Computed properties of LaCuGa (C2/m)

The starting structure is a guess, made by putting other elements into another crystal's structure, and relaxing or resizing it with learned potentials.

Method
The geometry is from r2SCAN (our DFT code, 500 eV cutoff) under symmetry constraints. Values from PBEsol (our DFT code) follow a separate relaxation.

Computing times, on virtual CPUs of a shared AMD EPYC server
Method | k-points | One run
r2SCAN (our DFT code) | 10×10×7 | 1.8 min on 1 CPU
PBEsol (our DFT code) | 10×10×7 | 62 s on 1 CPU
MS0 (VASP) | 10×10×7 | not given
r2SCAN+rVV10 (our DFT code) | 10×10×7 | 86 s on 1 CPU
HSE06 (our DFT code) | 8×8×6 | 73 s on 6 CPUs
One run is the wall time to compute the 6-atom cell from scratch, at fixed geometry with those k-points, plus any analysis of its bands, orbitals and charges, which differs between methods.

The plasma energy is the unscreened one, from the bands' slopes on the Fermi surface, which was sampled on a fine grid of its own, and not on the k-mesh. It is not the plasmon's energy, which is shifted by transitions between bands. Among metals that have been measured, Drude fits to optical data mostly come within 10% of such values for simple and noble metals. They are up to about 40% lower for transition metals and their compounds, and lower still for strongly correlated ones. The mean over directions is a root mean square. The resistivity is only the part that phonons cause in a perfect, ordered crystal, by the Boltzmann equation with harmonic phonons and no thermal expansion. In tests, half of 74 compounds measured 1.1 to 2 times r2SCAN's value, or 1.2 to 2.1 times PBEsol's, in part from their defects. A quarter measured more, carbides often several times as much, and a few about a third less than was computed. With a mean free path under about 3 nm a real metal's resistivity begins to saturate. That is left out, and may be why PBEsol puts titanium's and vanadium's about 25% high. Vanadium's is 60% high in r2SCAN, which makes its coupling too strong. The mean over directions is the inverse of the mean conductivity, and is near a polycrystal's value.

Structure
The crystal is monoclinic, C2/m (No. 12), with a = 10.388 Å, b = 4.494 Å, c = 7.565 Å, β = 132.9°. Its sites are Cu 4i (0.3272, 0, 0.276); Ga 4i (0.6628, 0, 0.111); La 4i (0.0339, 0, 0.296).

Stability
At 0 K, r2SCAN finds no imaginary vibration in a supercell of 192 atoms.

Properties
Property | Method and value
Formation energy (eV/atom) | r2SCAN gives −0.481, PBEsol gives −0.440
Volume per atom (Å³) | r2SCAN gives 21.55, PBEsol gives 20.49
Resistivity from phonons at 300 K (mean over directions), in μΩ cm | r2SCAN gives 67.4, PBEsol gives 73.9
Drude plasma energy (mean over directions), in eV | r2SCAN gives 3.34, PBEsol gives 3.38

It has no band gap in r2SCAN, and the states at the Fermi level are mainly La d and Ga p. It has none in HSE06 either.